Relaxed structures: Fm-3m TiC(100) on I-42d AgAlSe2(101)

4 cells of TiC(100) on 1 of AgAlSe2(101), with [01-1] along [010]; the film is strained by +1.4% and −2.3% in the plane and +0.4% along its normal. The learned potential PET-MAD placed the film on the substrate, for up to three pairs of terminations. DFT then relaxed up to 6 Å on each side of the interface, with the rest of the substrate held and the rest of the film rigid, and the same atoms of each slab alone.

The interface (8 Ag, 8 Al, 24 C, 16 Se and 24 Ti atoms), relaxed in r2SCAN+rVV10:
80
Lattice="5.9761 0 0 2.9881 6.2045 0 0 0 46.08" pbc="T T F"
Se 3.868 2.917 6.805
Ag 5.735 1.438 7.401
Ag 5.642 4.197 8.178
Se 1.631 0.427 8.666
Al 3.069 2.38 8.949
Se 7.713 4.245 9.728
Al 2.989 6.187 10.373
Se 4.474 1.778 10.828
Ag 5.976 3.775 11.673
Se 4.264 5.686 12.328
Ag 2.988 1.392 12.983
Se 7.47 3.408 13.828
Al 2.988 5.214 14.292
Se 4.7 0.92 14.947
Al 5.976 2.831 15.601
Se 4.482 4.637 16.065
Ag 2.988 0.448 16.911
Se 1.276 2.359 17.566
Ag 2.988 4.27 18.22
Se 4.482 0.082 19.066
Al 5.976 1.887 19.53
Se 4.7 3.798 20.184
Al 5.976 5.709 20.839
Se 1.494 1.311 21.303
Ag 3.13 3.252 22.295
Se 7.268 5.178 22.732
Ag 6.175 0.701 23.505
Se 4.683 2.691 24.404
Al 6.001 4.656 24.69
Se 1.803 0.332 25.599
Se 7.954 4.342 25.945
Al 3.105 2.256 26.198
C 3.36 2.14 28.221
Ti 1.826 0.533 28.458
Ti 4.854 0.577 28.54
C 6.313 2.134 28.457
Ti 1.817 3.723 28.479
C 6.307 5.229 28.507
C 3.356 5.258 28.515
Ti 4.848 3.692 28.56
C 1.854 0.595 30.615
C 4.824 0.589 30.605
Ti 6.34 2.131 30.635
C 1.853 3.676 30.622
C 4.825 3.677 30.615
Ti 3.338 5.227 30.65
Ti 6.327 5.248 30.649
Ti 3.326 2.132 30.655
Ti 1.843 0.581 32.792
Ti 4.835 0.586 32.802
C 3.342 2.134 32.778
C 6.325 2.134 32.788
Ti 1.844 3.687 32.799
Ti 4.835 3.681 32.799
C 3.339 5.24 32.791
C 6.328 5.234 32.791
C 1.846 0.582 34.965
C 4.834 0.582 34.965
Ti 3.339 2.135 34.957
Ti 6.327 2.135 34.957
C 1.846 3.684 34.965
C 4.834 3.684 34.965
Ti 3.339 5.238 34.957
Ti 6.327 5.238 34.957
Ti 1.845 0.584 37.104
Ti 4.833 0.584 37.104
C 3.338 2.133 37.122
C 6.326 2.133 37.122
Ti 1.845 3.686 37.104
Ti 4.833 3.686 37.104
C 3.338 5.235 37.122
C 6.326 5.235 37.122
Ti 3.338 2.134 39.198
Ti 6.326 2.134 39.198
Ti 3.338 5.236 39.198
Ti 6.326 5.236 39.198
C 1.845 0.582 39.301
C 4.833 0.582 39.301
C 1.845 3.685 39.301
C 4.833 3.685 39.301

The strained slab of Fm-3m TiC(100) alone (24 C and 24 Ti atoms), relaxed in r2SCAN+rVV10:
48
Lattice="5.9761 0 0 2.9881 6.2045 0 0 0 24" pbc="T T F"
C 3.339 2.135 6.559
C 6.327 2.135 6.559
C 3.339 5.237 6.559
C 6.327 5.237 6.559
Ti 1.845 0.583 6.664
Ti 4.833 0.583 6.664
Ti 1.845 3.686 6.664
Ti 4.833 3.686 6.664
C 1.845 0.584 8.743
C 4.833 0.584 8.743
C 1.845 3.686 8.743
C 4.833 3.686 8.743
Ti 3.339 2.135 8.775
Ti 6.327 2.135 8.775
Ti 3.339 5.237 8.775
Ti 6.327 5.237 8.775
Ti 1.845 0.583 10.925
Ti 4.833 0.583 10.925
C 3.339 2.135 10.907
C 6.327 2.135 10.907
Ti 1.845 3.685 10.925
Ti 4.833 3.685 10.925
C 3.339 5.237 10.907
C 6.327 5.237 10.907
C 1.845 0.582 13.088
C 4.833 0.582 13.088
Ti 3.339 2.135 13.08
Ti 6.327 2.135 13.08
C 1.845 3.684 13.088
C 4.833 3.684 13.088
Ti 3.339 5.238 13.08
Ti 6.327 5.238 13.08
Ti 1.844 0.584 15.228
Ti 4.832 0.584 15.228
C 3.338 2.133 15.246
C 6.326 2.133 15.246
Ti 1.844 3.686 15.228
Ti 4.832 3.686 15.228
C 3.338 5.235 15.246
C 6.326 5.235 15.246
Ti 3.338 2.134 17.321
Ti 6.326 2.134 17.321
Ti 3.338 5.236 17.321
Ti 6.326 5.236 17.321
C 1.845 0.583 17.424
C 4.833 0.583 17.424
C 1.845 3.685 17.424
C 4.833 3.685 17.424

The interface (8 Ag, 8 Al, 24 C, 16 Se and 24 Ti atoms), relaxed in r2SCAN+rVV10:
80
Lattice="5.9761 0 0 2.9881 6.2045 0 0 0 46.08" pbc="T T F"
Se 1.581 0.528 6.783
Se 7.633 4.367 7.607
Al 2.615 2.254 7.892
Al 3.016 6.144 8.444
Se 4.627 1.885 9.03
Ag 6.149 3.979 9.736
Se 4.255 5.691 10.463
Ag 3 1.404 11.05
Se 7.47 3.408 11.953
Al 2.988 5.214 12.417
Se 4.7 0.92 13.071
Al 5.976 2.831 13.726
Se 4.482 4.637 14.19
Ag 2.988 0.448 15.035
Se 1.276 2.359 15.69
Ag 2.988 4.27 16.345
Se 4.482 0.082 17.191
Al 5.976 1.887 17.654
Se 4.7 3.798 18.309
Al 5.976 5.709 18.964
Se 1.494 1.311 19.427
Ag 2.988 3.326 20.273
Se 7.252 5.237 20.928
Ag 6.169 0.739 21.658
Se 4.607 2.815 22.264
Al 6.029 4.637 22.89
Se 1.708 0.257 23.73
Al 3.104 2.228 24.022
Se 7.78 4.197 24.5
Se 4.423 1.536 25.792
Ag 3.589 6.091 26.16
Ag 6.29 3.269 26.302
C 0.311 0.034 28.391
Ti 4.757 1.617 28.437
C 3.274 0.028 28.498
C 3.272 3.158 28.498
C 6.28 3.159 28.478
Ti 1.819 1.594 28.557
Ti 4.785 4.718 28.581
Ti 7.772 4.688 28.551
C 1.787 1.596 30.625
C 4.785 1.597 30.629
C 4.778 4.7 30.64
C 7.772 4.709 30.633
Ti 0.292 0.058 30.666
Ti 3.299 0.053 30.66
Ti 6.271 3.135 30.659
Ti 3.293 3.151 30.662
C 0.299 0.049 32.794
C 3.285 0.049 32.804
Ti 1.794 1.599 32.822
Ti 4.779 1.601 32.81
C 3.285 3.15 32.803
C 6.275 3.153 32.799
Ti 4.782 4.707 32.815
Ti 7.767 4.697 32.811
Ti 0.298 0.05 34.971
Ti 3.286 0.05 34.971
C 1.792 1.599 34.98
C 4.78 1.599 34.98
Ti 3.286 3.152 34.971
Ti 6.274 3.152 34.971
C 4.78 4.701 34.98
C 7.769 4.701 34.98
C 0.297 0.048 37.137
C 3.285 0.048 37.137
Ti 1.791 1.601 37.119
Ti 4.779 1.601 37.119
C 3.285 3.15 37.137
C 6.273 3.15 37.137
Ti 4.779 4.703 37.119
Ti 7.768 4.703 37.119
Ti 0.297 0.049 39.213
Ti 3.285 0.049 39.213
Ti 3.285 3.151 39.213
Ti 6.273 3.151 39.213
C 1.791 1.599 39.316
C 4.78 1.599 39.316
C 4.78 4.702 39.316
C 7.768 4.702 39.316
